Relaxed structures: amorphous SiO2/HfO2 with an oxide layer of 75% Sn and 25% Ta

Each slab has the added oxide between SiO2 below and HfO2 above. Learned potentials melted, quenched and relaxed it. DFT then relaxed only its middle, for up to 12 steps.

A slab (Hf24O113Si24Sn6Ta2), relaxed in r2SCAN:
169
Lattice="10.5 0 0 0 10.5 0 0 0 29" pbc="T T F"
O 7.008 1.477 5.088
O 7.602 4.289 5.121
O 7.91 9.407 5.173
O 3.692 1.853 5.288
O 8.846 6.849 5.346
O 3.615 4.779 5.389
O 2.352 7.379 5.464
O 5.194 10.15 5.492
O 0.074 8.82 5.697
Si 6.789 10.482 5.732
O 2.514 9.981 5.79
Si 7.038 2.917 5.858
Si 9.007 8.393 5.899
Si 3.836 0.393 6.042
Si 3.943 3.288 6.043
Si 7.943 5.652 5.993
Si 2.973 6.073 6.211
Si 1.629 8.667 6.185
O 6.534 6.389 6.306
O 5.534 3.272 6.399
O 8.116 2.613 7.024
O 1.665 5.462 6.962
O 4.109 6.675 7.217
O 2.869 3.189 7.272
O 8.678 5.124 7.357
O 6.96 10.434 7.353
O 8.649 8.45 7.497
O 3.984 0.674 7.648
O 0.127 3.354 7.576
Si 5.672 6.67 7.637
Si 1.584 4.051 7.74
O 1.655 8.47 7.811
Si 9.042 3.619 7.872
O 6.181 8.06 8.333
Si 7.398 9.168 8.273
O 5.913 5.393 8.605
Si 3.749 0.696 9.233
O 1.81 4.349 9.31
O 8.876 3.294 9.433
Si 1.646 8.919 9.376
O 0.191 9.623 9.593
O 2.881 9.912 9.634
O 2.896 1.976 9.683
O 7.952 9.59 9.704
O 5.156 0.731 10.06
Si 6.072 5.365 10.254
O 7.668 5.578 10.342
Si 2.074 3.162 10.368
Si 9.37 9.192 10.403
O 9.429 7.576 10.538
O 1.86 7.8 10.542
Si 9.666 3.33 10.844
O 0.632 2.635 10.863
O 5.487 3.97 10.9
Si 8.877 6.19 11.196
O 9.875 4.881 11.282
O 5.48 6.45 11.326
O 2.912 3.744 11.594
Si 5.42 0.683 11.669
O 9.323 10.144 11.71
O 8.855 2.38 11.859
Si 4.431 3.532 12.095
O 4.794 9.787 12.138
O 6.953 0.672 12.183
Si 1.849 7.833 12.184
Si 8.524 0.884 12.353
O 4.705 1.965 12.381
O 0.996 6.583 12.704
O 8.504 6.599 12.707
O 1.297 9.283 12.694
O 3.336 7.739 12.872
Sn 5.894 6.011 13.25
O 7.134 4.484 13.393
Si 4.478 8.785 13.355
O 4.476 4.468 13.472
O 5.717 7.865 13.85
O 9.093 0.804 13.905
Sn 10.049 6.241 13.994
O 9.557 4.253 14.39
O 9.738 8.292 14.364
Sn 0.586 9.862 14.425
O 1.587 1.159 14.487
O 2.085 4.038 14.461
O 4.086 9.809 14.579
Sn 0.545 2.942 14.692
Sn 7.624 4.442 15.309
O 4.058 2.28 15.402
O 8.435 6.383 15.39
Hf 3.85 4.242 15.505
O 5.707 5.506 15.525
O 0.669 6.316 15.64
O 7.078 2.492 15.705
Ta 3.33 0.561 15.788
Sn 8.382 0.947 15.781
O 7.332 9.653 15.826
Ta 8.647 8.229 15.995
O 1.883 9.505 15.974
O 9.821 9.982 16.12
O 10.019 2.209 16.193
O 2.326 4.38 17.043
O 4.704 0.372 17.216
O 2.25 1.15 17.308
O 4.948 4.147 17.41
O 7.515 4.452 17.39
Hf 1.035 5.832 17.438
O 7.374 7.672 17.444
O 4.895 7.85 17.526
O 9.935 7.902 17.492
O 7.43 0.859 17.641
Hf 6.251 2.642 17.849
O 10.261 4.287 17.785
Hf 5.951 5.986 17.849
Hf 6.185 9.464 17.816
Hf 0.904 9.489 17.877
Hf 0.906 2.57 18.111
O 10.404 0.743 18.21
O 2.018 7.398 18.214
O 2.445 9.696 19.126
Hf 3.506 0.973 19.174
Hf 8.811 4.402 19.191
Hf 3.677 7.924 19.189
O 7.642 9.498 19.243
Hf 8.757 0.824 19.281
O 7.647 2.688 19.291
O 7.501 6.022 19.339
Hf 8.764 7.712 19.258
O 5.118 2.126 19.403
O 2.245 2.41 19.507
O 4.825 6.228 19.512
O 10.135 6.111 19.571
O 4.987 9.555 19.551
O 10.057 2.612 19.687
O 10.156 9.32 19.653
O 3.741 0.792 21.296
O 8.991 0.774 21.295
O 3.742 4.285 21.289
O 8.991 4.275 21.29
O 3.741 7.794 21.292
O 8.991 7.778 21.293
O 1.02 0.785 21.491
O 6.271 0.783 21.488
O 1.02 4.282 21.491
O 6.27 4.282 21.485
O 1.018 7.787 21.492
O 6.27 7.786 21.487
Hf 5.155 2.533 21.774
Hf 10.406 2.532 21.776
Hf 5.159 6.034 21.77
Hf 10.408 6.031 21.776
Hf 5.154 9.535 21.777
Hf 10.404 9.534 21.779
Hf 2.491 0.787 22.882
Hf 7.74 0.778 22.879
Hf 2.496 4.285 22.877
Hf 7.743 4.277 22.875
Hf 2.493 7.788 22.879
Hf 7.742 7.778 22.878
O 9.035 2.526 23.247
O 3.792 6.038 23.243
O 9.04 6.022 23.248
O 1.345 2.537 23.307
O 3.789 2.541 23.251
O 6.594 2.531 23.302
O 1.351 6.037 23.302
O 6.598 6.031 23.299
O 1.344 9.54 23.308
O 3.787 9.539 23.252
O 6.593 9.531 23.305
O 9.035 9.523 23.253

A slab (Hf24O113Si24Sn6Ta2), relaxed in r2SCAN:
169
Lattice="10.5 0 0 0 10.5 0 0 0 30" pbc="T T F"
O 0.666 5.363 5.441
O 9.705 2.914 5.523
O 2.442 7.147 5.81
O 10.183 0.298 5.95
O 4.953 0.424 5.881
O 7.594 1.298 5.961
O 0.193 8.203 6.047
O 2.316 9.972 6.048
Si 9.18 1.547 6.299
Si 10.303 4.247 6.256
O 4.221 5.457 6.289
Si 0.956 6.766 6.264
O 5.508 2.968 6.417
O 4.506 8.368 6.509
Si 0.749 9.684 6.513
Si 6.073 1.426 6.563
O 6.653 5.391 6.554
Si 3.874 9.891 6.584
O 9.153 5.271 6.715
Si 3.725 6.947 6.746
Si 5.353 4.503 6.934
O 0.578 3.699 7.578
Si 7.882 5.614 7.56
O 9.308 1.839 7.898
O 0.909 6.389 7.863
O 6.154 0.969 8.129
O 0.769 9.697 8.146
O 3.804 10.355 8.148
O 7.91 7.113 8.21
O 3.369 6.848 8.343
O 5.13 4.514 8.555
Si 10.492 2.656 8.673
O 7.689 4.542 8.781
Si 2.011 6.292 9.049
Si 4.909 0.551 9.098
O 1.204 1.643 9.051
Si 0.986 0.07 9.473
Si 6.28 4.839 9.622
O 2.307 4.834 9.699
O 4.512 1.973 9.808
Si 7.702 7.171 9.873
O 9.97 3.394 9.997
O 6.247 6.425 10.023
O 1.647 7.28 10.274
O 7.972 8.698 10.257
O 2.263 10.14 10.325
O 10.183 10.24 10.356
O 4.923 10.138 10.467
O 6.002 3.903 10.885
O 8.557 6.299 10.98
Si 8.895 9.708 11.143
Si 4.876 2.764 11.174
Si 2.497 4.634 11.307
Si 3.516 9.965 11.316
O 7.951 0.483 11.378
Si 10.3 3.48 11.58
O 3.439 3.379 11.653
Si 2.388 7.378 11.726
O 3.578 8.443 11.82
O 1.02 4.494 11.922
O 0.368 2.041 12.032
O 3.112 5.954 12.004
O 9.012 4.103 12.326
O 5.455 1.95 12.425
Si 8.472 5.633 12.485
O 9.365 8.99 12.544
O 3.191 0.433 12.582
O 1.236 7.781 12.743
Sn 6.994 0.946 12.981
O 7.008 5.598 13.187
Sn 1.726 1.486 13.316
O 9.5 6.494 13.409
Si 10.272 7.918 13.384
O 8.388 1.806 13.998
O 6.334 9.904 13.956
O 0.369 0.588 14.365
O 2.61 2.767 14.489
O 0.112 8.352 14.901
Si 9.504 1.203 15.032
Sn 6.262 5.513 15.008
O 5.219 3.783 15.289
O 7.554 7.458 15.507
O 4.86 6.745 15.622
Sn 7.187 9.397 15.637
O 8.796 10.474 15.825
O 9.949 2.507 15.879
Ta 3.642 3.054 16.021
O 7.579 4.883 16.328
Ta 0.821 8.697 16.647
O 2.801 9.17 16.558
O 3.406 1.469 16.949
O 2.795 4.422 16.884
Sn 8.585 6.51 16.978
O 1.862 6.916 16.989
Hf 3.84 7.452 17.123
O 6.064 9.949 17.088
O 10.09 5.208 17.154
O 0.618 10.479 17.194
O 9.708 8.059 17.413
Sn 9.347 3.299 17.537
Hf 1.433 5.201 18.101
Hf 2.754 10.473 18.244
O 8.9 1.564 18.473
O 7.382 6.719 18.513
O 0.643 3.4 18.603
O 4.922 3.567 18.674
O 4.564 6.317 18.659
O 4.279 8.832 18.678
O 7.956 3.919 18.85
O 1.218 8.831 18.807
O 8.036 9.417 19.149
Hf 6.075 10.138 19.088
Hf 6.234 5.036 19.192
Hf 9.957 10.359 19.166
O 4.218 0.732 19.414
O 1.423 0.817 19.497
O 2.011 6.056 19.746
O 9.727 6.59 19.996
O 6.527 1.276 20.122
Hf 4.669 2.477 20.287
Hf 8.099 7.639 20.291
Hf 8.183 2.45 20.37
Hf 0.956 7.617 20.424
Hf 4.522 7.572 20.383
Hf 0.914 2.49 20.458
O 9.739 1.115 20.726
O 6.265 6.383 20.694
O 6.04 8.913 20.738
O 2.798 3.241 20.796
O 9.854 8.967 20.847
O 6.318 3.709 20.867
O 9.789 3.654 20.936
O 2.819 8.546 20.939
O 1.031 2.425 22.532
O 4.534 2.422 22.527
O 8.032 2.426 22.526
O 1.039 7.675 22.514
O 4.534 7.673 22.524
O 8.033 7.676 22.517
O 1.039 4.95 22.716
O 4.536 4.95 22.717
O 8.036 4.953 22.715
O 1.037 10.205 22.71
O 4.538 10.201 22.723
O 8.035 10.203 22.718
Hf 2.787 3.834 23.01
Hf 6.286 3.836 23.006
Hf 9.785 3.838 23.011
Hf 2.785 9.087 23.002
Hf 6.287 9.088 23.008
Hf 9.786 9.091 22.996
Hf 1.035 1.17 24.112
Hf 4.537 1.173 24.112
Hf 8.036 1.174 24.11
Hf 1.039 6.427 24.1
Hf 4.537 6.421 24.107
Hf 8.037 6.426 24.102
O 2.782 0.024 24.531
O 6.289 0.024 24.538
O 9.788 0.026 24.528
O 2.786 2.466 24.486
O 6.284 2.467 24.481
O 9.779 2.47 24.488
O 2.788 5.276 24.532
O 6.287 5.274 24.53
O 9.788 5.281 24.53
O 2.781 7.719 24.477
O 6.289 7.716 24.48
O 9.787 7.721 24.467

A slab (Hf24O113Si24Sn6Ta2), relaxed in r2SCAN:
169
Lattice="10.5 0 0 0 10.5 0 0 0 30" pbc="T T F"
O 9.567 7.525 5.442
O 6.724 8.22 5.421
O 1.742 6.793 5.898
O 4.538 7.1 5.942
Si 8.147 7.855 6.21
Si 0.199 6.823 6.42
Si 5.357 8.448 6.359
O 7.968 3.675 6.591
O 10.166 5.298 6.67
Si 3.17 6.574 6.67
O 4.016 9.436 6.701
O 6.979 1.038 6.883
O 5.403 3.307 6.871
O 3.407 5.007 6.922
O 8.493 9.266 6.992
O 7.877 6.436 7.055
Si 6.842 2.643 7.219
Si 8.683 5.002 7.276
O 6.141 8.973 7.716
Si 7.304 10.127 7.704
Si 4.506 4.257 7.837
O 0.11 7.643 7.822
O 3.148 7.397 8.075
Si 3.329 9.028 8.15
O 1.824 9.548 8.399
O 6.963 2.756 8.829
O 3.683 3.305 8.849
O 8.854 4.557 8.85
O 5.345 5.358 8.751
Si 0.592 8.653 8.986
O 7.638 0.006 9.23
O 9.391 1.949 9.476
O 4.172 9.455 9.465
O 10.077 9.801 9.469
Si 8.339 3.198 9.582
Si 9.032 0.392 9.961
O 1.102 7.729 10.166
Si 5.16 5.846 10.319
Si 3.629 3.276 10.53
O 4.117 7.06 10.608
O 9.158 7.03 10.824
O 6.605 6.261 10.929
Si 4.126 8.678 10.877
O 4.516 4.543 11.044
O 8.041 3.463 11.14
O 4.247 1.931 11.232
O 0.709 5.454 11.248
Si 0.216 6.967 11.238
O 2.155 3.39 11.278
O 8.866 0.144 11.536
O 2.801 9.364 11.507
O 5.512 8.873 11.687
Si 7.888 6.727 11.797
Si 1.138 4.246 12.211
Si 8.624 3.882 12.586
O 10.226 3.544 12.663
O 0.54 7.706 12.654
O 7.759 8.088 12.668
Si 4.297 1.547 12.825
O 8.328 5.477 12.773
O 0.243 0.234 13.074
Si 9.178 10.25 13.109
Sn 2.067 9.956 13.191
O 5.043 0.198 13.281
O 2.796 1.279 13.429
Ta 6.268 9.179 13.395
O 7.591 0.03 13.534
O 5.077 2.762 13.576
O 1.832 4.959 13.558
O 7.8 3.065 13.729
O 3.374 8.214 13.806
Sn 1.714 7.022 14.069
O 5.878 7.244 14.223
Si 6.361 3.076 14.505
O 9.341 9.342 14.555
O 1.401 8.962 14.936
O 6.133 4.598 15.011
O 1.072 2.856 15.283
Si 6.429 6.143 15.33
O 0.284 6.274 15.318
O 5.722 9.434 15.428
O 2.857 6.304 15.648
Si 0.013 9.441 15.641
O 7.982 6.314 15.717
Hf 4.266 7.834 15.699
O 6.389 2.057 15.794
Sn 1.595 4.71 15.809
O 0.4 0.398 16.249
O 3.44 1.077 16.359
Sn 5.32 0.556 16.483
Ta 1.72 1.731 16.575
O 5.527 6.608 16.587
Hf 9.453 6.429 16.887
O 10.174 8.462 16.898
O 2.87 3.627 16.984
O 3.671 9.076 17.103
O 0.023 4.67 17.157
O 1.141 2.16 18.344
O 5.824 0.066 18.368
O 5.25 2.53 18.62
O 8.556 5.076 18.619
O 8.583 7.598 18.573
O 1.559 7.545 18.69
O 8.582 2.529 18.755
O 5.224 5.047 18.825
O 1.603 10.114 18.818
Hf 3.571 3.823 18.909
O 8.655 10.128 18.866
Hf 10.291 3.729 18.995
O 5.196 8.035 19.033
Sn 3.236 8.802 18.995
Hf 10.401 8.887 19.039
Hf 6.891 3.679 19.12
O 1.689 4.676 19.101
Sn 6.984 8.941 19.143
Hf 1.577 1.069 20.236
Hf 5.178 1.108 20.177
O 3.297 2.201 20.158
Hf 8.66 1.117 20.276
Hf 1.626 6.251 20.299
Hf 8.616 6.313 20.3
Hf 5.149 6.409 20.331
O 10.42 2.228 20.514
O 3.324 7.416 20.502
O 10.332 7.458 20.479
O 6.867 2.247 20.567
O 6.988 7.472 20.614
O 3.564 10.197 20.553
O 6.957 4.92 20.735
O 10.255 4.926 20.699
O 3.514 4.953 20.749
O 6.821 10.232 20.729
O 10.399 10.196 20.722
O 1.649 0.836 22.396
O 5.161 0.837 22.393
O 8.654 0.843 22.394
O 1.658 6.086 22.389
O 5.153 6.088 22.391
O 8.653 6.091 22.388
O 1.655 3.556 22.585
O 5.154 3.559 22.581
O 8.654 3.563 22.589
O 1.652 8.809 22.586
O 5.154 8.81 22.59
O 8.653 8.814 22.585
Hf 3.404 4.675 22.872
Hf 6.903 4.677 22.871
Hf 10.405 4.675 22.871
Hf 3.403 9.923 22.877
Hf 6.904 9.929 22.878
Hf 10.403 9.928 22.878
Hf 1.653 2.09 23.979
Hf 5.155 2.091 23.976
Hf 8.654 2.09 23.98
Hf 1.652 7.336 23.974
Hf 5.153 7.338 23.977
Hf 8.652 7.341 23.973
O 3.406 0.794 24.346
O 3.404 6.042 24.347
O 6.903 6.045 24.346
O 10.406 6.045 24.343
O 6.908 0.796 24.354
O 10.401 0.795 24.354
O 3.405 3.236 24.402
O 6.901 3.239 24.4
O 10.405 3.238 24.403
O 3.4 8.484 24.405
O 6.904 8.487 24.403
O 10.402 8.486 24.402

A slab (Hf24O113Si24Sn6Ta2), relaxed in r2SCAN:
169
Lattice="10.5 0 0 0 10.5 0 0 0 30" pbc="T T F"
O 8.241 4.316 5.43
O 0.232 5.026 5.55
O 5.349 4.508 5.563
O 10.277 2.437 5.952
O 2.716 5.594 5.963
O 0.695 7.567 6.02
Si 9.689 3.949 6.136
Si 6.854 4.629 6.245
O 0.072 10.287 6.198
O 8.18 1.117 6.392
Si 1.188 6.043 6.367
O 2.595 9.152 6.379
Si 3.985 4.705 6.489
O 5.634 1.477 6.612
O 3.477 3.138 6.727
Si 0.996 9.025 6.686
Si 9.772 1.103 6.75
O 6.851 6.189 6.755
O 5.046 8.304 7.191
Si 7.044 1.832 7.307
Si 4.295 1.884 7.424
O 6.988 3.467 7.396
Si 3.743 9.258 7.528
O 3.729 0.395 7.742
O 4.532 5.652 7.739
Si 5.669 6.847 7.694
O 9.613 4.097 7.763
O 0.929 5.877 7.978
O 0.747 9.041 8.297
O 9.845 1.242 8.402
O 7.288 1.22 8.803
O 4.702 2.615 8.809
Si 10.188 5.199 8.801
O 3.22 8.6 8.921
O 8.946 6.193 9.086
O 6.398 7.083 9.119
Si 8.699 1.334 9.602
Si 1.727 8.924 9.561
Si 7.792 6.925 9.965
O 0.419 4.618 10.133
Si 4.177 2.757 10.293
O 3.033 3.907 10.251
O 1.624 10.326 10.34
O 1.028 7.828 10.522
O 8.727 8.138 10.521
O 8.732 2.661 10.568
O 8.688 0.141 10.689
O 3.571 1.379 10.867
Si 1.576 3.894 11.003
O 1.164 2.318 11.141
Si 2.08 0.989 11.338
O 5.41 3.054 11.28
O 7.154 6.276 11.315
Si 10.135 7.956 11.37
Si 8.807 2.714 12.214
O 10.047 6.604 12.184
O 10.201 9.281 12.313
Si 9.062 10.422 12.263
O 1.956 4.531 12.464
Si 6.328 6.843 12.593
O 5.967 8.44 12.646
Si 5.768 2.404 12.735
O 9.684 3.953 12.697
O 4.922 6.073 12.732
O 9.542 1.374 12.773
O 2.083 0.535 12.864
O 5.632 0.769 12.858
O 7.331 2.797 12.916
O 7.873 9.981 13.265
Sn 3.633 4.785 13.448
Si 6.269 9.864 13.45
Sn 9.397 5.587 13.673
O 4.766 3.197 13.773
O 7.443 6.43 13.785
O 2.678 8.774 14.066
Si 2.199 10.319 14.301
O 2.799 5.788 14.901
O 10.466 6.667 14.979
O 5.775 9.647 14.972
O 0.704 10.406 15.001
O 3.225 0.653 15.229
O 8.556 4.649 15.317
Sn 3.589 7.547 15.299
O 5.31 6.662 15.562
Hf 7.088 6.09 15.823
O 9.194 1.722 16.375
Sn 4.619 10.458 16.442
O 8.307 7.501 16.503
Ta 10.464 0.37 16.678
Ta 10.085 7.062 16.75
O 3.736 8.718 16.85
O 5.677 1.457 17.05
Hf 8.894 3.585 17.122
O 0.479 8.726 17.068
O 1.255 1.483 17.18
O 10.383 5.186 17.3
O 7.125 4.816 17.367
O 7.804 2.755 18.627
O 10.076 0.032 18.694
O 4.82 10.141 18.802
O 10.176 3.291 18.867
O 2.22 3.401 18.933
O 2.022 6.808 18.86
O 4.887 6.818 18.908
O 10.005 7.106 18.853
O 7.354 10.275 18.918
Sn 6.212 1.527 18.986
O 5.171 3.44 19.028
O 7.345 6.935 19.008
O 2.099 10.353 19.039
Hf 1.011 5.034 19.209
Sn 6.181 5.203 19.159
Hf 1.046 8.611 19.236
Hf 1.136 1.66 19.275
Hf 6.231 8.597 19.361
Hf 8.82 3.171 20.448
Hf 3.686 3.376 20.436
O 7.781 4.934 20.412
Hf 3.553 6.806 20.426
Hf 8.803 6.847 20.442
Hf 3.601 10.335 20.438
Hf 8.813 10.368 20.414
O 5.031 1.511 20.745
O 2.553 1.642 20.727
O 2.502 5.091 20.692
O 2.507 8.546 20.68
O 7.701 1.541 20.781
O 10.281 5.157 20.817
O 7.74 8.62 20.774
O 10.286 8.692 20.84
O 10.288 1.57 20.861
O 5.024 5.155 20.918
O 5.012 8.607 20.924
O 9.145 3.347 22.549
O 3.896 3.354 22.549
O 3.894 6.849 22.549
O 9.144 6.851 22.549
O 3.893 10.347 22.547
O 9.143 10.35 22.55
O 1.175 3.348 22.745
O 6.423 3.349 22.747
O 1.173 6.844 22.745
O 6.423 6.85 22.744
O 1.171 10.347 22.745
O 6.424 10.35 22.745
Hf 0.06 1.599 23.031
Hf 5.311 1.598 23.029
Hf 0.06 5.096 23.032
Hf 5.309 5.099 23.032
Hf 0.059 8.596 23.031
Hf 5.309 8.6 23.031
Hf 2.647 3.348 24.135
Hf 7.897 3.348 24.136
Hf 2.647 6.846 24.135
Hf 7.895 6.849 24.134
Hf 2.646 10.346 24.132
Hf 7.897 10.348 24.136
O 3.943 1.6 24.5
O 9.194 1.601 24.507
O 3.943 5.101 24.507
O 9.191 5.099 24.504
O 3.944 8.598 24.506
O 9.195 8.599 24.507
O 1.502 1.598 24.558
O 6.751 1.598 24.561
O 1.5 5.096 24.561
O 6.75 5.1 24.559
O 1.502 8.596 24.555
O 6.752 8.601 24.558

A slab (Hf24O113Si24Sn6Ta2), relaxed in r2SCAN:
169
Lattice="10.5 0 0 0 10.5 0 0 0 29" pbc="T T F"
O 6.974 1.133 5.103
O 1.548 0.157 5.327
O 4.211 0.313 5.284
O 9.504 0.503 5.293
O 8.792 3.213 5.293
Si 8.408 1.641 5.692
O 10.424 8.464 5.821
O 9.564 5.928 5.941
Si 5.689 0.572 5.954
Si 2.854 0.858 5.999
Si 0.152 10.073 5.987
O 3.076 2.492 6.074
Si 8.686 4.574 6.238
O 7.142 5.053 6.22
O 6.045 9.573 6.448
Si 9.586 7.378 6.718
O 4.683 4.481 6.837
O 8.088 7.968 6.817
O 5.433 1.809 6.99
Si 4.251 2.934 7.136
O 8.391 1.663 7.326
Si 5.97 5.375 7.283
O 5.741 6.997 7.362
Si 6.633 8.383 7.361
O 2.651 0.529 7.609
O 0.215 10.229 7.622
O 0.504 2.255 7.665
O 9.149 4.119 7.732
Si 9.465 2.589 8.128
Si 1.196 0.878 8.243
O 10.138 7.206 8.251
O 3.826 2.789 8.676
O 6.43 4.784 8.719
O 6.766 9.087 8.803
O 1.725 1.227 9.739
O 9.248 2.487 9.713
O 8.036 6.446 9.75
Si 9.617 6.757 9.712
Si 2.741 2.529 9.846
O 1.732 3.77 9.764
Si 6.639 5.676 10.043
O 0.006 5.509 10.178
O 2.646 6.191 10.25
O 5.347 6.663 10.15
Si 6.942 9.676 10.313
O 8.107 0.311 10.36
Si 1.496 5.114 10.572
O 9.887 7.887 10.835
O 5.474 10.149 10.836
Si 8.76 1.653 11.018
Si 3.998 6.681 11.036
O 3.414 2.551 11.331
O 6.605 4.804 11.353
O 3.71 8.215 11.379
O 7.458 8.626 11.451
O 3.078 0.085 11.941
O 10.156 1.616 11.934
O 7.598 2.282 11.942
Si 4.348 9.579 11.87
Si 8.929 8.323 12.064
O 1.518 4.731 12.197
O 4.133 5.787 12.361
Si 3.166 1.553 12.585
O 9.749 9.601 12.648
O 9.308 4.533 12.815
Sn 7.443 4.02 12.871
Sn 0.227 3.279 13.11
O 8.7 7.191 13.196
O 1.749 1.904 13.375
O 4.955 9.489 13.381
O 4.413 1.541 13.636
Sn 2.753 5.518 13.722
Ta 0.138 0.187 13.902
O 6.866 0.519 14.208
O 6.758 5.519 14.19
Si 5.243 0.279 14.32
O 9.393 1.872 14.299
O 1.672 9.776 14.384
Si 7.99 6.605 14.543
O 2.849 7.285 14.491
O 3.747 4.072 14.614
O 7.052 3.062 14.697
O 1.1 4.367 14.718
Si 7.865 1.637 14.885
O 9.664 9.881 15.2
O 7.417 7.853 15.385
O 8.995 5.722 15.45
O 4.721 0.105 15.842
Hf 5.627 4.351 15.782
Sn 2.156 8.493 15.888
O 1.127 1.634 15.959
Sn 2.555 3.019 15.989
O 4.585 5.937 16.339
O 0.664 7.303 16.268
O 7.995 1.097 16.366
Hf 0.261 5.463 16.387
O 4.543 2.805 16.52
Hf 8.227 9.29 16.488
O 1.912 4.386 17.297
O 2.172 9.841 17.371
O 6.577 4.691 17.553
Hf 4.632 0.956 17.689
O 2.996 7.575 17.741
O 6.723 9.948 17.734
O 8.939 7.918 17.77
Sn 0.877 0.995 17.945
O 9.648 10.268 17.863
O 2.756 1.909 18.03
O 9.65 5.192 17.999
O 9.769 2.347 18.13
Ta 4.472 6.474 18.133
O 6.158 7.362 18.1
O 6.254 1.998 18.209
Hf 7.915 6.18 18.35
Hf 8.094 1.125 18.468
O 4.332 4.883 19.137
O 4.434 10.047 19.15
Hf 2.554 8.884 19.392
Hf 2.563 3.587 19.474
Hf 6.17 3.579 19.498
Hf 9.739 8.906 19.489
Hf 6.254 8.953 19.496
Hf 9.879 3.834 19.575
O 0.99 10.205 19.56
O 1.07 4.828 19.804
O 7.858 4.887 19.819
O 0.976 2.334 19.935
O 4.398 7.595 19.911
O 0.912 7.725 19.884
O 7.99 10.13 19.873
O 7.932 2.431 20
O 4.447 2.501 19.986
O 7.933 7.558 19.971
O 2.683 3.533 21.608
O 6.195 3.531 21.61
O 9.691 3.532 21.61
O 2.687 8.78 21.602
O 6.195 8.78 21.604
O 9.69 8.781 21.603
O 2.686 1.004 21.802
O 6.191 1.003 21.8
O 9.688 1.004 21.805
O 2.689 6.253 21.803
O 6.188 6.251 21.799
O 9.687 6.252 21.803
Hf 0.937 2.119 22.094
Hf 4.438 2.117 22.087
Hf 7.94 2.121 22.092
Hf 0.937 7.367 22.085
Hf 4.439 7.367 22.087
Hf 7.938 7.369 22.085
Hf 2.687 4.781 23.194
Hf 6.188 4.783 23.193
Hf 9.687 4.782 23.196
Hf 2.687 10.028 23.189
Hf 6.19 10.032 23.189
Hf 9.688 10.029 23.19
O 0.937 0.675 23.62
O 4.439 0.676 23.612
O 7.938 0.678 23.619
O 0.94 3.485 23.57
O 4.435 3.486 23.558
O 7.943 3.486 23.569
O 0.937 5.928 23.617
O 4.439 5.929 23.62
O 7.934 5.93 23.617
O 0.94 8.732 23.559
O 4.439 8.735 23.558
O 7.941 8.735 23.561
